Relaxed structures from a DFT study of these cases:
- an O vacancy with added 2 H near the interface of amorphous HfO2 on amorphous In3GaZn2O8
- an O vacancy near the interface of amorphous HfO2 on amorphous In3GaZn2O8

They can include metastable forms and reference structures, such as a clean host or a free molecule. Learned potentials proposed many of the starting structures, and made any amorphous part.

A periodic cell (Ga10H2Hf40In30O159Zn20), relaxed in r2SCAN:
261
Lattice="11 0 0 0 11 0 0 0 26.6804" pbc="T T T"
O 4.304 5.736 0.325
In 1.724 9.243 0.255
O 5.046 10.999 0.504
Ga 0.799 4.094 0.705
O 3.476 8.256 0.731
In 9.591 1.832 0.936
O 10.464 5.386 0.885
Zn 5.021 1.861 1.093
O 0.43 7.737 1.091
O 6.947 5.306 1.422
Zn 6.889 7.402 1.404
O 7.381 9.655 1.467
O 8.844 7.349 1.558
O 0.521 2.624 1.842
In 9.595 9.395 1.798
O 0.684 10.172 1.88
In 1.811 0.948 2.003
O 1.903 5.016 2.006
In 4.856 9.511 1.974
In 3.649 6.5 2.119
Zn 7.202 0.401 2.311
In 8.832 5.288 2.312
O 3.521 2.135 2.437
Ga 0.717 6.448 2.398
O 9.205 0.404 2.48
O 6.357 2.246 2.539
Zn 5.889 4.105 2.465
O 9.057 3.213 2.722
O 5.388 7.602 2.755
O 3.118 10.406 2.934
Zn 2.979 3.788 3.282
O 2.098 7.3 3.328
O 4.548 5.005 3.485
O 5.787 10.684 3.586
O 10.501 5.861 3.658
In 1.548 9.234 3.723
Zn 4.251 0.849 3.824
In 10.898 3.482 3.876
O 10.277 9.077 3.898
Zn 7.715 2.417 3.968
O 0.643 1.298 4.06
O 7.867 5.639 4.237
In 9.964 0.121 4.534
In 5.797 6.586 4.651
In 9.258 7.385 4.718
O 1.826 3.75 4.884
O 8.035 0.71 4.988
O 7.29 8.093 4.973
In 6.683 9.969 5.38
O 3.503 1.284 5.522
O 9.798 3.702 5.64
O 7.032 3.101 5.692
O 3.89 6.925 5.678
O 1.936 9.267 5.777
In 1.525 1.648 5.909
Ga 8.052 4.669 5.851
In 2.612 5.33 6.109
O 6.254 5.473 6.378
O 4.805 9.718 6.444
O 10.902 0.287 6.535
O 9.925 8.077 6.583
Ga 3.424 8.461 6.556
Zn 5.437 3.586 6.864
Zn 0.414 9.276 6.941
Ga 4.193 0.386 6.975
In 7.628 1.491 6.993
O 7.587 10.401 7.265
O 5.528 1.562 7.433
O 8.803 5.41 7.423
O 1.028 5.622 7.392
O 3.671 4.143 7.496
In 10.564 4.108 7.63
H 2.331 3.293 7.708
O 1.494 2.697 7.83
Ga 9.167 7.149 7.939
H 2.959 0.233 7.973
O 9.212 2.345 8.06
Zn 6.404 6.072 8.17
O 2.91 8.105 8.305
In 10.161 0.429 8.547
O 6.332 4.066 8.779
O 7.543 7.58 8.768
Zn 1.514 6.725 8.944
O 0.554 9.779 8.86
In 7.007 9.679 9.103
O 10.452 7.036 9.281
Zn 5.447 1.329 9.444
Zn 2.036 2.004 9.582
In 4.331 4.46 9.556
O 4.972 10.397 9.646
O 7.343 1.22 9.665
In 8.057 3.38 9.724
In 2.658 9.69 9.657
O 10.102 4.259 9.776
O 5.293 6.412 9.838
O 9.07 9.998 9.772
O 3.992 2.441 9.929
O 2.65 5.629 10.238
Ga 10.555 8.781 10.271
O 10.5 1.23 10.445
O 2.333 0.439 10.7
O 1.39 8.032 10.715
Ga 9.836 5.913 10.771
In 7.041 7.064 11.006
O 8.039 5.252 11.148
In 3.793 7.158 11.151
O 6.681 9.097 11.187
In 8.566 0.586 11.26
O 1.661 2.941 11.284
O 9.204 7.656 11.34
In 10.6 3.044 11.614
O 3.584 9.138 11.649
Ga 5.191 10.125 11.607
O 8.506 2.698 11.748
Zn 0.785 0.391 11.85
In 3.646 1.939 11.996
O 4.069 4.085 12.118
In 2.045 4.799 12.14
O 10.847 9.69 12.074
O 5.497 0.901 12.241
O 10.889 5.237 12.18
O 5.439 6.76 12.558
In 1.37 8.346 12.814
Zn 8.057 4.222 12.896
O 10.808 1.498 13.138
In 9.156 8.801 13.106
O 8.123 10.717 13.058
O 2.629 6.6 13.187
Ga 5.011 5.11 13.286
O 2.605 0.966 13.54
O 5.24 9.864 13.685
O 6.412 4.077 13.801
O 10.732 7.502 13.877
O 1.227 3.922 13.973
Zn 5.9 8.052 14.003
O 7.75 7.693 14.065
Hf 6.387 0.435 14.248
Zn 3.402 10.361 14.348
O 9.212 4.577 14.406
Hf 10.98 5.587 14.394
Zn 9.778 0.692 14.67
Hf 1.178 2.015 14.693
O 2.262 8.765 14.693
O 4.329 5.298 15.014
O 5.194 1.928 15.086
O 8.089 0.424 15.421
Hf 3.158 6.994 15.375
O 0.489 10.929 15.363
Zn 8.296 6.717 15.575
O 10.432 2.405 15.657
O 4.916 7.985 15.676
Hf 5.824 3.893 15.781
O 1.497 5.919 15.835
O 2.459 2.372 16.218
O 5.857 10.77 16.186
O 10.004 5.952 16.256
O 3.117 10.723 16.287
O 7.484 2.797 16.373
Hf 9.259 3.853 16.429
O 6.95 5.456 16.374
Hf 1.367 9.735 16.673
Hf 4.343 1.203 16.856
O 7.651 7.95 17.043
Hf 5.824 8.944 17.216
Hf 7.797 0.92 17.341
O 4.65 3.404 17.341
O 2.522 7.833 17.291
O 10.811 8.292 17.368
O 0.145 4.109 17.579
Hf 0.654 6.419 17.666
O 9.492 10.689 17.662
Hf 2.027 3.317 17.907
O 9.248 2.088 18.239
O 8.629 4.652 18.203
O 5.947 1.28 18.32
Hf 7.082 6.026 18.346
Hf 9.052 8.812 18.334
O 5.315 7.396 18.43
O 4.497 9.914 18.523
O 7.234 10.033 18.525
O 1.297 10.672 18.466
O 3.363 1.876 18.671
O 2.192 5.185 18.71
O 0.899 2.138 19.114
Hf 10.493 0.569 19.231
O 5.977 4.821 19.33
Hf 5.237 3.004 19.447
Hf 10.055 3.685 19.43
Hf 3.602 8.156 19.369
O 10.68 5.874 19.491
O 8.349 7.194 19.484
O 1.486 7.72 19.727
O 10.014 9.488 19.995
Hf 5.906 10.711 20.046
Hf 2.506 0.673 20.092
O 6.831 2.45 20.496
Hf 1.527 5.781 20.638
O 4.52 1.046 20.727
O 9.829 1.946 20.696
O 8.711 4.506 20.716
O 3.624 6.587 20.65
O 2.722 9.705 20.726
O 5.092 9.05 20.914
O 0.64 0.182 21
O 0.488 3.997 21.024
O 4.275 3.698 21.128
Hf 9.29 6.35 21.143
Hf 0.704 9.074 21.191
O 7.346 10.678 21.38
O 2.294 1.929 21.707
O 0.1 6.982 21.87
Hf 7.488 3.494 21.993
Hf 0.312 2.146 22.083
O 8.023 7.616 22.081
Hf 4.391 5.5 22.215
O 6.402 5.206 22.375
O 2.253 5.639 22.528
Hf 3.907 9.133 22.595
Hf 4.142 2.155 22.651
Hf 8.213 9.529 22.653
O 1.964 8.561 22.813
O 10.227 9.399 22.787
O 4.173 0.035 23.109
O 8.841 5.37 23.064
O 6.181 2.359 23.234
O 8.899 2.611 23.258
O 4.81 7.367 23.27
O 4.03 4.056 23.614
O 0.595 0.678 23.716
O 0.435 3.261 23.794
Hf 7.24 6.596 23.802
Hf 1.341 6.868 23.823
O 7.273 8.658 24.247
O 8.614 10.922 24.234
Hf 9.713 4.205 24.528
O 3.208 1.848 24.555
Hf 7.517 1.698 24.66
Hf 10.501 10.25 24.691
O 6.119 0.188 24.905
O 10.919 5.907 24.889
O 3.736 9.194 24.854
O 5.74 5.782 24.999
O 2.793 6.303 25.034
O 0.573 8.501 25.226
Hf 4.109 0.121 25.26
Hf 1.159 1.894 25.266
O 8.013 3.516 25.454
O 8.393 6.269 25.475
Hf 3.849 4.307 25.588
Hf 4.473 7.375 25.601
Hf 7.268 9.897 26.067
O 10.826 0.568 26.191
O 10.567 3.118 26.153
O 9.277 9.155 26.209
O 2.141 3.531 26.256
Zn 6.739 4.669 26.305
Hf 10.02 7.12 26.338
O 5.266 3.137 26.364
O 2.364 0.313 26.488
O 6.047 8.277 26.522
O 7.912 0.962 26.613

A periodic cell (Ga10H2Hf40In30O159Zn20, charge +2), relaxed in r2SCAN:
261
Lattice="11 0 0 0 11 0 0 0 26.6804" pbc="T T T"
In 1.71 9.25 0.236
O 4.343 5.762 0.344
O 5.035 0.049 0.519
Ga 0.836 4.092 0.742
O 3.463 8.288 0.735
O 10.506 5.399 0.925
In 9.636 1.842 0.954
Zn 5.046 1.912 1.076
O 0.403 7.794 1.13
O 7.017 5.329 1.429
Zn 6.906 7.411 1.432
O 7.398 9.654 1.47
O 8.856 7.346 1.618
In 9.592 9.399 1.776
In 1.9 0.956 1.921
O 0.611 2.628 1.945
In 4.852 9.533 1.939
O 0.683 10.235 1.872
O 1.942 5.094 1.962
Zn 7.198 0.478 2.139
In 3.647 6.564 2.113
O 3.567 2.169 2.419
Zn 5.904 4.159 2.422
In 8.886 5.244 2.351
Ga 0.711 6.469 2.411
O 9.208 0.41 2.464
O 6.423 2.325 2.485
O 9.157 3.186 2.791
O 5.378 7.647 2.772
O 3.106 10.438 2.962
Zn 3.012 3.864 3.16
O 2.083 7.361 3.33
O 4.592 5.055 3.461
O 5.767 10.779 3.473
O 10.514 5.9 3.682
In 1.483 9.28 3.654
Zn 4.225 0.866 3.84
O 10.243 9.089 3.885
Zn 7.711 2.44 3.956
In 0.019 3.342 4.006
O 0.643 1.222 4.298
O 7.893 5.61 4.265
In 9.868 0.119 4.493
In 9.215 7.37 4.633
In 5.773 6.58 4.651
O 1.952 3.871 4.775
O 7.955 0.712 4.94
O 7.267 8.107 4.868
In 6.583 9.966 5.213
H 3.081 2.471 5.28
O 3.37 1.544 5.438
O 3.797 6.938 5.63
O 7.049 3.105 5.699
O 9.818 3.651 5.662
O 1.786 9.489 5.755
Ga 8.095 4.644 5.881
O 4.609 9.78 6.136
In 1.494 0.835 6.196
In 2.603 5.282 6.175
O 6.309 5.529 6.375
Ga 3.284 8.494 6.431
O 9.899 7.816 6.547
O 10.528 10.957 6.53
Zn 5.484 3.594 6.86
In 7.572 1.415 6.959
Zn 0.23 9.103 6.981
O 7.323 10.34 7.129
Ga 4.409 0.122 7.38
O 5.487 1.59 7.383
O 3.821 4.273 7.477
O 8.789 5.218 7.537
O 1.014 5.451 7.459
H 2.787 0.252 7.645
In 10.606 3.889 7.651
O 0.902 2.067 7.889
Ga 9.132 6.977 7.955
O 9.046 2.291 8.111
Zn 6.3 6.083 8.168
O 2.747 8.108 8.158
In 10.28 0.541 8.575
O 6.295 4.016 8.819
O 7.535 7.538 8.75
O 0.545 9.775 8.825
Zn 1.47 6.672 8.929
In 7.024 9.704 9.037
O 4.774 10.397 9.087
O 10.436 7.018 9.288
Zn 5.45 1.413 9.497
Zn 1.985 2.036 9.467
In 4.277 4.453 9.538
O 7.234 0.935 9.635
In 2.602 9.651 9.623
In 8.065 3.466 9.694
O 9.082 9.984 9.696
O 10.117 4.221 9.799
O 5.26 6.404 9.831
O 3.919 2.421 9.855
O 2.623 5.642 10.227
Ga 10.514 8.795 10.244
O 10.424 1.191 10.529
O 2.281 0.432 10.642
O 1.371 8.049 10.703
Ga 9.829 5.91 10.781
In 7.023 7.074 10.966
O 6.514 9.107 11.004
O 8.035 5.261 11.133
In 8.515 0.545 11.235
O 1.621 2.933 11.223
In 3.779 7.136 11.178
O 9.152 7.668 11.33
O 3.618 9.152 11.528
In 10.558 3.016 11.638
O 8.422 2.677 11.675
Ga 5.191 10.069 11.805
Zn 0.771 0.38 11.862
In 3.549 1.902 11.921
O 4.052 4.066 12.061
In 2.02 4.776 12.113
O 10.812 9.679 12.072
O 5.412 0.873 12.166
O 10.871 5.229 12.179
O 5.45 6.754 12.546
In 1.323 8.32 12.807
Zn 8.038 4.194 12.88
O 7.989 10.641 12.993
O 2.632 6.596 13.127
In 9.144 8.793 13.12
O 10.784 1.494 13.165
Ga 4.993 5.08 13.25
O 2.57 0.942 13.511
O 5.225 9.833 13.721
O 6.393 4.055 13.777
O 1.228 3.907 13.946
O 10.706 7.476 13.87
O 7.743 7.681 14.073
Zn 5.891 7.982 14.06
Hf 6.39 0.432 14.284
O 9.209 4.52 14.387
Hf 10.959 5.557 14.388
Zn 3.355 10.371 14.377
Zn 9.817 0.694 14.743
Hf 1.189 2.014 14.702
O 2.264 8.745 14.651
O 4.323 5.298 14.979
O 5.18 1.913 15.077
O 8.104 0.405 15.395
Hf 3.14 6.988 15.369
O 0.516 10.916 15.373
Zn 8.292 6.718 15.595
O 10.46 2.403 15.688
O 4.897 7.973 15.701
Hf 5.818 3.893 15.769
O 1.483 5.902 15.813
O 2.47 2.37 16.22
O 9.988 5.928 16.239
O 5.876 10.769 16.189
O 7.478 2.774 16.349
O 3.122 10.708 16.303
Hf 9.247 3.839 16.438
O 6.944 5.444 16.375
Hf 1.365 9.719 16.711
Hf 4.341 1.205 16.869
O 7.644 7.945 17.053
Hf 5.817 8.937 17.237
Hf 7.795 0.909 17.342
O 4.669 3.396 17.337
O 2.494 7.826 17.266
O 10.799 8.277 17.374
O 0.137 4.115 17.587
Hf 0.648 6.404 17.659
O 9.491 10.685 17.662
Hf 2.015 3.315 17.912
O 9.232 2.087 18.243
O 8.622 4.646 18.206
O 5.95 1.276 18.324
Hf 9.048 8.807 18.347
Hf 7.077 6.019 18.355
O 5.311 7.393 18.445
O 4.497 9.915 18.532
O 7.233 10.032 18.532
O 1.291 10.669 18.482
O 3.36 1.882 18.676
O 2.188 5.182 18.709
O 0.889 2.139 19.12
Hf 10.483 0.569 19.243
O 5.977 4.817 19.347
Hf 10.05 3.687 19.439
Hf 3.616 8.159 19.407
Hf 5.239 3.002 19.454
O 10.682 5.88 19.497
O 8.344 7.189 19.492
O 1.502 7.728 19.743
O 10.015 9.489 20.002
Hf 2.502 0.681 20.105
Hf 5.905 10.716 20.056
O 6.825 2.434 20.511
Hf 1.532 5.784 20.645
O 4.516 1.048 20.733
O 9.821 1.951 20.706
O 8.71 4.51 20.73
O 3.629 6.575 20.661
O 2.72 9.718 20.749
O 5.082 9.044 20.917
O 0.634 0.191 21.01
O 0.485 3.999 21.036
O 4.284 3.696 21.145
Hf 9.296 6.353 21.147
Hf 0.706 9.078 21.202
O 7.339 10.67 21.395
O 2.295 1.934 21.722
O 0.106 6.985 21.88
Hf 7.493 3.481 21.999
Hf 0.311 2.151 22.088
O 8.031 7.617 22.095
Hf 4.4 5.495 22.227
O 6.414 5.202 22.39
O 2.259 5.637 22.54
Hf 3.904 9.141 22.607
Hf 4.149 2.159 22.658
Hf 8.208 9.53 22.671
O 1.962 8.564 22.83
O 10.222 9.408 22.799
O 4.202 0.04 23.117
O 8.864 5.37 23.088
O 6.191 2.364 23.264
O 8.899 2.612 23.285
O 4.8 7.373 23.283
O 4.034 4.059 23.634
O 0.604 0.678 23.724
O 0.437 3.259 23.82
Hf 7.26 6.586 23.803
Hf 1.349 6.864 23.829
O 7.272 8.645 24.269
O 8.61 10.92 24.27
Hf 9.724 4.209 24.547
O 3.211 1.841 24.56
Hf 7.52 1.711 24.689
Hf 10.508 10.258 24.689
O 6.134 0.188 24.933
O 10.933 5.907 24.919
O 3.735 9.206 24.865
O 5.755 5.798 25.003
O 2.801 6.307 25.062
O 0.574 8.502 25.236
Hf 4.127 0.129 25.259
Hf 1.177 1.905 25.263
O 8.059 3.505 25.512
O 8.401 6.264 25.502
Hf 3.864 4.331 25.605
Hf 4.487 7.386 25.589
Hf 7.285 9.879 26.063
O 10.837 0.583 26.199
O 10.613 3.135 26.215
O 9.289 9.147 26.223
O 5.307 3.171 26.35
O 2.186 3.501 26.307
Zn 6.78 4.705 26.304
Hf 10.028 7.109 26.36
O 2.374 0.312 26.499
O 6.03 8.301 26.562
O 7.916 0.965 26.671

A periodic cell (Ga10H2Hf40In30O159Zn20, charge +1, net moment 1 μB), relaxed in r2SCAN:
261
Lattice="11 0 0 0 11 0 0 0 26.6804" pbc="T T T"
In 1.71 9.244 0.238
O 4.337 5.754 0.333
O 5.04 0.034 0.504
Ga 0.825 4.088 0.736
O 3.468 8.282 0.72
O 10.489 5.386 0.904
In 9.626 1.84 0.953
Zn 5.049 1.9 1.076
O 0.411 7.772 1.111
O 7.01 5.321 1.422
Zn 6.902 7.405 1.426
O 7.391 9.655 1.461
O 8.854 7.341 1.584
In 9.589 9.39 1.776
In 1.884 0.949 1.939
O 0.598 2.619 1.925
In 4.846 9.531 1.942
O 0.681 10.217 1.864
O 1.937 5.088 1.951
In 3.649 6.555 2.109
Zn 7.202 0.461 2.18
In 8.883 5.242 2.348
O 3.564 2.161 2.411
Zn 5.912 4.151 2.439
Ga 0.715 6.465 2.411
O 9.208 0.401 2.455
O 6.424 2.313 2.477
O 9.15 3.182 2.779
O 5.38 7.642 2.756
O 3.104 10.431 2.96
Zn 3.009 3.857 3.158
O 2.088 7.359 3.321
O 4.588 5.051 3.455
O 5.761 10.768 3.479
O 10.511 5.894 3.671
In 1.481 9.275 3.67
Zn 4.223 0.864 3.841
O 10.242 9.076 3.879
Zn 7.714 2.448 3.957
In 0.013 3.339 4.005
O 0.65 1.214 4.278
O 7.885 5.604 4.259
In 9.869 0.109 4.492
In 9.216 7.364 4.649
In 5.77 6.58 4.651
O 1.95 3.864 4.771
O 7.952 0.712 4.931
O 7.265 8.103 4.866
In 6.587 9.962 5.228
H 3.091 2.472 5.285
O 3.377 1.544 5.441
O 3.802 6.942 5.629
O 7.043 3.107 5.697
O 9.811 3.656 5.664
O 1.796 9.492 5.771
Ga 8.092 4.648 5.886
In 1.494 0.842 6.191
In 2.599 5.285 6.165
O 4.617 9.781 6.158
O 6.311 5.531 6.38
Ga 3.292 8.492 6.445
O 10.533 10.96 6.531
O 9.903 7.821 6.56
Zn 5.481 3.598 6.857
In 7.581 1.419 6.952
Zn 0.236 9.107 6.988
O 7.344 10.343 7.136
Ga 4.409 0.127 7.396
O 5.493 1.592 7.391
O 3.812 4.269 7.471
O 1.013 5.457 7.46
O 8.786 5.218 7.55
H 2.799 0.267 7.662
In 10.61 3.891 7.651
O 0.906 2.068 7.894
Ga 9.135 6.978 7.965
O 9.046 2.297 8.121
Zn 6.3 6.092 8.17
O 2.763 8.108 8.178
In 10.279 0.543 8.576
O 6.288 4.02 8.825
O 7.537 7.543 8.762
O 0.552 9.779 8.837
Zn 1.474 6.676 8.925
In 7.027 9.713 9.044
O 4.779 10.404 9.109
O 10.442 7.024 9.299
Zn 5.46 1.44 9.489
Zn 1.989 2.044 9.471
In 4.27 4.463 9.526
O 7.231 0.931 9.649
In 2.61 9.659 9.632
In 8.066 3.479 9.693
O 9.088 9.987 9.71
O 10.123 4.23 9.81
O 5.257 6.413 9.835
O 3.921 2.431 9.865
O 2.62 5.644 10.237
Ga 10.521 8.8 10.25
O 10.428 1.194 10.533
O 2.288 0.44 10.653
O 1.38 8.053 10.72
Ga 9.835 5.916 10.79
In 7.023 7.079 10.964
O 6.524 9.115 11.021
O 8.038 5.268 11.144
In 8.518 0.549 11.239
O 1.622 2.936 11.235
In 3.774 7.149 11.174
O 9.157 7.672 11.341
In 10.557 3.021 11.632
O 3.618 9.165 11.551
O 8.423 2.681 11.681
Ga 5.194 10.081 11.802
Zn 0.771 0.384 11.859
In 3.552 1.906 11.926
O 4.046 4.064 12.084
In 2.022 4.781 12.12
O 10.815 9.685 12.086
O 5.418 0.881 12.194
O 10.875 5.238 12.194
O 5.444 6.757 12.551
In 1.324 8.328 12.819
Zn 8.04 4.199 12.88
O 7.997 10.654 13.006
In 9.143 8.799 13.124
O 10.787 1.5 13.168
O 2.628 6.6 13.153
Ga 4.994 5.084 13.255
O 2.574 0.948 13.524
O 5.227 9.836 13.727
O 6.398 4.063 13.786
O 10.707 7.484 13.887
O 1.231 3.913 13.961
O 7.742 7.689 14.083
Zn 5.889 7.986 14.055
Hf 6.389 0.435 14.28
O 9.207 4.532 14.395
Hf 10.963 5.564 14.393
Zn 3.358 10.371 14.374
Zn 9.812 0.696 14.732
Hf 1.188 2.019 14.7
O 2.259 8.751 14.671
O 4.325 5.298 14.989
O 5.184 1.919 15.085
O 8.103 0.413 15.401
Hf 3.142 6.985 15.369
O 0.509 10.918 15.377
Zn 8.296 6.717 15.593
O 10.456 2.403 15.69
O 4.897 7.974 15.701
Hf 5.818 3.896 15.772
O 1.486 5.905 15.825
O 2.47 2.371 16.222
O 9.99 5.932 16.249
O 5.875 10.771 16.192
O 3.123 10.712 16.303
O 7.478 2.781 16.357
Hf 9.25 3.841 16.436
O 6.943 5.449 16.377
Hf 1.367 9.721 16.703
Hf 4.341 1.206 16.868
O 7.644 7.946 17.053
Hf 5.818 8.938 17.233
Hf 7.794 0.912 17.343
O 4.664 3.4 17.341
O 2.501 7.826 17.277
O 10.801 8.281 17.374
O 0.139 4.113 17.588
Hf 0.65 6.409 17.665
O 9.489 10.686 17.662
Hf 2.018 3.315 17.912
O 9.234 2.085 18.244
O 8.622 4.646 18.205
O 5.949 1.278 18.324
Hf 9.048 8.807 18.344
Hf 7.079 6.02 18.354
O 5.313 7.394 18.443
O 4.497 9.914 18.53
O 7.233 10.032 18.532
O 1.292 10.668 18.479
O 3.36 1.88 18.676
O 2.19 5.181 18.711
O 0.891 2.136 19.118
Hf 10.485 0.567 19.24
O 5.975 4.82 19.343
Hf 10.051 3.684 19.438
Hf 3.611 8.157 19.396
Hf 5.238 3.004 19.454
O 10.681 5.875 19.497
O 8.348 7.189 19.49
O 1.495 7.723 19.737
O 10.013 9.489 19.999
Hf 2.502 0.678 20.102
Hf 5.904 10.714 20.053
O 6.827 2.441 20.507
Hf 1.53 5.781 20.645
O 4.517 1.048 20.73
O 9.823 1.947 20.703
O 8.708 4.506 20.721
O 3.626 6.579 20.658
O 2.72 9.712 20.739
O 5.086 9.044 20.915
O 0.635 0.186 21.007
O 0.485 3.997 21.032
O 4.277 3.697 21.138
Hf 9.296 6.348 21.147
Hf 0.705 9.075 21.199
O 7.342 10.671 21.388
O 2.293 1.932 21.716
O 0.104 6.982 21.876
Hf 7.494 3.484 22
Hf 0.31 2.146 22.09
O 8.031 7.614 22.087
Hf 4.397 5.496 22.225
O 6.41 5.201 22.381
O 2.256 5.637 22.536
Hf 3.905 9.137 22.603
Hf 4.147 2.158 22.656
Hf 8.211 9.527 22.663
O 1.964 8.562 22.821
O 10.225 9.403 22.791
O 4.193 0.038 23.108
O 8.857 5.362 23.075
O 6.188 2.362 23.252
O 8.902 2.608 23.276
O 4.804 7.369 23.274
O 4.031 4.057 23.626
O 0.6 0.676 23.718
O 0.437 3.257 23.812
Hf 7.255 6.587 23.8
Hf 1.346 6.865 23.83
O 7.272 8.646 24.255
O 8.612 10.919 24.252
Hf 9.722 4.207 24.544
O 3.209 1.84 24.552
Hf 7.52 1.704 24.68
Hf 10.505 10.252 24.689
O 6.131 0.185 24.915
O 10.93 5.904 24.906
O 3.74 9.201 24.852
O 5.752 5.79 24.996
O 2.8 6.305 25.05
O 0.575 8.5 25.226
Hf 4.122 0.125 25.255
Hf 1.172 1.898 25.264
O 8.046 3.506 25.491
O 8.401 6.258 25.483
Hf 3.86 4.322 25.6
Hf 4.487 7.382 25.589
Hf 7.28 9.882 26.061
O 10.834 0.575 26.192
O 10.603 3.124 26.198
O 9.284 9.145 26.209
O 5.298 3.155 26.336
O 2.173 3.505 26.292
Zn 6.767 4.692 26.304
Hf 10.023 7.106 26.355
O 2.372 0.31 26.489
O 6.04 8.287 26.541
O 7.917 0.961 26.646
